Relaxed crystal structures

Cr2O3F (Cmcm), relaxed in r2SCAN+U:
{"group": "Cmcm", "cell": {"a": 6.247, "b": 6.539, "c": 5.876}, "sites": [["Cr", "4a", 0, 0, 0], ["Cr", "4c", 0, 0.4681, 0.25], ["O", "8e", 0.305, 0, 0], ["O", "4c", 0, 0.1882, 0.25], ["F", "4c", 0, 0.8001, 0.25]]}
